Relaxed structures: CaFI on Mo0.25W0.75Se2

In the stack, the two sheets are strained by up to about 3% to share a cell.

The stack (Ca30F30I30Mo6Se48W18), relaxed in r2SCAN+rVV10:
162
Lattice="11.7085 0 0 0 19.8841 0 0 0 26.8777" pbc="T T F"
Se 3.907 0 7.013
Se 9.754 0 7.019
Se 0.979 1.657 7.011
Se 6.836 1.656 7.015
Se 3.905 3.315 7.009
Se 9.758 3.314 7.023
Se 0.976 4.969 7.012
Se 6.836 4.972 7.015
Se 3.909 6.628 7.011
Se 9.757 6.628 7.019
Se 0.974 8.286 7.012
Se 6.837 8.284 7.016
Se 3.907 9.942 7.006
Se 9.76 9.942 7.023
Se 0.975 11.599 7.012
Se 6.837 11.6 7.016
Se 3.908 13.256 7.012
Se 9.756 13.256 7.019
Se 0.978 14.914 7.012
Se 6.836 14.912 7.015
Se 3.904 16.569 7.009
Se 9.757 16.57 7.023
Se 0.98 18.226 7.011
Se 6.836 18.228 7.014
W 5.856 0 8.663
Mo 11.705 0 8.663
W 2.921 1.664 8.66
W 8.772 1.651 8.673
W 0.004 3.312 8.665
Mo 5.85 3.314 8.664
W 2.918 4.966 8.657
W 8.773 4.977 8.672
W 5.859 6.628 8.665
Mo 11.706 6.627 8.668
W 2.916 8.291 8.654
W 8.773 8.279 8.671
W 0.006 9.943 8.668
Mo 5.852 9.942 8.665
W 2.917 11.592 8.655
W 8.773 11.605 8.671
W 5.859 13.256 8.664
Mo 11.706 13.257 8.667
W 2.92 14.918 8.659
W 8.772 14.907 8.673
W 0.004 16.571 8.663
Mo 5.849 16.57 8.663
W 2.922 18.221 8.661
W 8.772 18.233 8.673
Se 3.905 0.002 10.313
Se 9.759 0.001 10.327
Se 0.986 1.654 10.309
Se 6.826 1.654 10.317
Se 3.9 3.321 10.311
Se 9.763 3.315 10.322
Se 0.985 4.965 10.316
Se 6.829 4.969 10.322
Se 3.902 6.633 10.299
Se 9.761 6.629 10.323
Se 0.984 8.285 10.32
Se 6.83 8.283 10.325
Se 3.898 9.94 10.301
Se 9.765 9.942 10.318
Se 0.985 11.602 10.319
Se 6.83 11.602 10.324
Se 3.902 13.249 10.303
Se 9.761 13.254 10.324
Se 0.986 14.919 10.313
Se 6.827 14.915 10.319
Se 3.901 16.565 10.315
Se 9.763 16.569 10.323
Se 0.987 18.228 10.307
Se 6.826 18.229 10.316
I 4.214 2.149 14.018
I 0.303 2.166 14.028
I 8.12 2.159 14.016
I 0.306 6.143 14.015
I 4.216 6.127 14.033
I 8.115 6.137 14.012
I 0.307 10.11 14.011
I 4.217 10.116 14.038
I 8.114 10.112 14.012
I 0.304 14.079 14.021
I 4.215 14.1 14.025
I 8.118 14.087 14.013
I 0.302 18.062 14.032
I 4.214 18.069 14.013
I 8.122 18.065 14.016
Ca 2.261 0.169 15.684
Ca 6.165 0.169 15.681
Ca 10.066 0.17 15.685
Ca 2.26 4.147 15.683
Ca 6.166 4.146 15.682
Ca 10.066 4.148 15.683
Ca 2.259 8.124 15.684
Ca 6.166 8.124 15.684
Ca 10.067 8.125 15.682
Ca 2.259 12.101 15.684
Ca 6.166 12.102 15.683
Ca 10.066 12.1 15.683
Ca 2.26 16.076 15.683
Ca 6.166 16.077 15.682
Ca 10.066 16.076 15.684
F 0.312 0.17 16.966
F 4.213 0.168 16.966
F 8.113 0.17 16.964
F 2.261 2.159 16.957
F 6.164 2.159 16.956
F 10.066 2.16 16.959
F 0.312 4.148 16.966
F 4.213 4.147 16.964
F 8.112 4.147 16.965
F 2.259 6.134 16.957
F 6.166 6.135 16.958
F 10.066 6.134 16.954
F 0.311 8.124 16.967
F 4.212 8.124 16.967
F 8.114 8.123 16.965
F 2.259 10.112 16.955
F 6.167 10.113 16.957
F 10.067 10.11 16.956
F 0.309 12.1 16.968
F 4.213 12.104 16.966
F 8.115 12.101 16.966
F 2.257 14.089 16.956
F 6.167 14.089 16.956
F 10.067 14.089 16.955
F 0.31 16.076 16.967
F 4.213 16.077 16.964
F 8.114 16.076 16.966
F 2.261 18.065 16.955
F 6.165 18.065 16.954
F 10.065 18.067 16.96
Ca 0.31 2.159 18.24
Ca 4.213 2.159 18.24
Ca 8.114 2.159 18.24
Ca 0.31 6.134 18.241
Ca 4.213 6.134 18.239
Ca 8.115 6.134 18.24
Ca 0.31 10.111 18.241
Ca 4.213 10.112 18.239
Ca 8.115 10.111 18.241
Ca 0.309 14.089 18.241
Ca 4.213 14.09 18.24
Ca 8.115 14.089 18.241
Ca 0.31 18.067 18.24
Ca 4.213 18.066 18.24
Ca 8.114 18.066 18.24
I 2.261 0.17 19.903
I 6.164 0.17 19.903
I 10.067 0.171 19.903
I 2.261 4.147 19.903
I 6.164 4.147 19.904
I 10.067 4.147 19.903
I 2.262 8.124 19.903
I 6.163 8.123 19.904
I 10.067 8.123 19.903
I 2.261 12.1 19.903
I 6.163 12.1 19.903
I 10.067 12.1 19.903
I 2.261 16.078 19.903
I 6.164 16.078 19.903
I 10.067 16.078 19.903
